Relaxed structures from a DFT study of In on Zn's site at the intrinsic stacking fault on (111) in ZnSe (F-43m)

They can include metastable forms and reference structures, such as a clean host or a free molecule. Learned potentials proposed many of the starting structures, and made any amorphous part.

A guest at one site (InSe96Zn95, charge +1), relaxed in r2SCAN:
192
Lattice="12.0207 -6.9402 0 0 13.8803 0 0 0 26.1967" pbc="T T T"
Zn 6.014 -3.472 -0.001
Zn 10.007 -3.396 0.011
Zn 4.076 -0.027 0.011
Zn 9.958 3.425 0.011
Zn 2.014 3.545 0.011
Zn 6.007 3.468 -0.001
Zn 0 6.945 -0.001
Zn 7.945 6.913 0.011
Zn 2.062 10.365 0.011
Se 6.008 -3.468 2.445
Se 10.01 -3.464 2.449
Se 4.015 0.004 2.449
Se 8.014 0.001 2.444
Se 2.01 3.476 2.449
Se 6.012 3.472 2.445
Se 10.016 3.462 2.449
Se 0 6.939 2.445
Se 4.007 6.941 2.444
Se 8.006 6.944 2.449
Se 2.005 10.402 2.449
Se 0 0.001 2.579
Zn 8.004 -4.621 3.28
Zn 2.065 -1.191 3.309
Zn 6.021 -1.16 3.279
Zn 10.015 -1.145 3.279
Zn 4.016 2.319 3.28
Zn 8.005 2.307 3.279
Zn 0 2.385 3.309
Zn 9.956 5.748 3.309
Zn 2.005 5.795 3.279
Zn 6 5.78 3.279
Zn 0 9.243 3.28
Zn 4.016 9.247 3.279
Se 8.012 -4.625 5.72
Se 2.008 -1.159 5.739
Se 6.011 -1.156 5.721
Se 10.017 -1.155 5.721
Se 0 2.32 5.739
Se 4.009 2.315 5.72
Se 8.013 2.313 5.721
Se 2.004 5.785 5.721
Se 6.009 5.784 5.721
Se 10.012 5.781 5.739
Se 0 9.252 5.72
Se 4.007 9.253 5.721
Zn 10.01 -5.778 6.55
Zn 8.014 -2.311 6.545
Zn 2.011 1.162 6.55
Zn 6.011 1.156 6.545
Zn 10.016 1.157 6.545
Zn 4.006 4.629 6.545
Zn 2.005 8.097 6.545
Zn 6.009 8.096 6.545
Zn 0 11.559 6.55
Zn 4.017 -2.319 6.553
Zn 0 4.639 6.553
Zn 8.003 4.622 6.553
Se 10.017 -5.782 8.992
Se 4.009 -2.314 8.995
Se 8.014 -2.313 8.99
Se 2.004 1.158 8.992
Se 6.01 1.157 8.99
Se 10.017 1.158 8.99
Se 0 4.63 8.995
Se 4.007 4.628 8.99
Se 8.012 4.626 8.995
Se 2.003 8.098 8.99
Se 6.01 8.097 8.99
Se 0 11.567 8.992
Zn 6.013 -3.471 9.816
Zn 10.016 -3.468 9.815
Zn 0 0.001 9.815
Zn 4.008 0.001 9.815
Zn 8.014 0.001 9.813
Zn 2.004 3.472 9.815
Zn 6.008 3.469 9.816
Zn 10.016 3.469 9.815
Zn 0 6.944 9.816
Zn 4.007 6.941 9.813
Zn 8.012 6.941 9.815
Zn 2.004 10.41 9.815
Se 6.011 -3.47 12.269
Se 10.017 -3.469 12.269
Se 0 0.001 12.269
Se 4.007 0.001 12.269
Se 8.014 0.001 12.268
Se 2.004 3.471 12.269
Se 6.01 3.47 12.269
Se 10.017 3.471 12.269
Se 0 6.942 12.269
Se 4.007 6.941 12.268
Se 8.014 6.941 12.269
Se 2.003 10.411 12.269
Zn 10.017 -5.783 13.089
Zn 4.007 -2.313 13.088
Zn 8.014 -2.312 13.089
Zn 2.003 1.157 13.089
Zn 6.011 1.157 13.089
Zn 10.017 1.157 13.089
Zn 0 4.627 13.088
Zn 4.007 4.628 13.089
Zn 8.014 4.627 13.088
Zn 2.004 8.097 13.089
Zn 6.01 8.097 13.089
Zn 0 11.568 13.089
Se 10.017 -5.783 15.548
Se 4.006 -2.312 15.546
Se 8.013 -2.312 15.548
Se 2.003 1.157 15.548
Se 6.011 1.157 15.548
Se 10.017 1.157 15.548
Se 0 4.627 15.546
Se 4.007 4.628 15.548
Se 8.015 4.628 15.546
Se 2.004 8.097 15.548
Se 6.01 8.098 15.548
Se 0 11.568 15.548
Zn 6.009 -3.469 16.356
Zn 10.017 -3.469 16.356
Zn 0 0.001 16.357
Zn 4.008 0.001 16.356
Zn 8.014 0.001 16.359
Zn 2.004 3.471 16.356
Zn 6.011 3.471 16.355
Zn 10.017 3.47 16.356
Zn 0 6.94 16.355
Zn 4.007 6.941 16.359
Zn 8.013 6.941 16.356
Zn 2.004 10.41 16.356
Se 6.006 -3.467 18.813
Se 10.016 -3.469 18.815
Se 0 0.001 18.817
Se 4.008 0.002 18.815
Se 8.014 0.001 18.817
Se 2.005 3.472 18.815
Se 6.015 3.473 18.813
Se 10.017 3.469 18.815
Se 0 6.936 18.813
Se 4.007 6.941 18.817
Se 8.012 6.942 18.815
Se 2.003 10.409 18.815
Zn 8.008 -4.623 19.612
Zn 2.006 -1.158 19.611
Zn 6.011 -1.156 19.622
Zn 10.016 -1.156 19.622
Zn 0 2.317 19.611
Zn 4.012 2.317 19.612
Zn 8.014 2.313 19.622
Zn 2.004 5.784 19.622
Zn 6.01 5.785 19.622
Zn 10.015 5.783 19.611
Zn 0 9.248 19.612
Zn 4.007 9.253 19.622
Se 7.999 -4.618 22.076
Se 2.01 -1.16 22.081
Se 6.01 -1.155 22.085
Se 10.017 -1.157 22.085
Se 0 2.322 22.081
Se 4.021 2.322 22.076
Se 8.015 2.314 22.085
Se 2.004 5.784 22.085
Se 6.01 5.785 22.085
Se 10.011 5.78 22.081
Se 0 9.238 22.076
Se 4.006 9.254 22.085
Zn 10.006 -5.776 22.823
Zn 2.015 1.164 22.824
Zn 0 11.555 22.824
Zn 4.017 -2.319 22.895
Zn 8.014 -2.306 22.896
Zn 6.016 1.154 22.896
Zn 10.012 1.154 22.896
Zn 0 4.639 22.895
Zn 4.007 4.634 22.896
Zn 8.004 4.621 22.895
Zn 2.009 8.095 22.896
Zn 6.005 8.094 22.896
Se 9.909 -5.72 25.318
Se 2.112 1.22 25.318
Se 0 11.442 25.318
Se 4.012 -2.316 25.358
Se 8.001 -2.304 25.357
Se 10.016 1.142 25.357
Se 6.025 1.164 25.357
Se 0 4.633 25.358
Se 4.02 4.636 25.357
Se 8.009 4.625 25.358
Se 2.005 8.082 25.357
Se 5.996 8.104 25.357
In 0 0 26.187
Zn 8.014 0.001 26.193
Zn 4.007 6.941 26.193
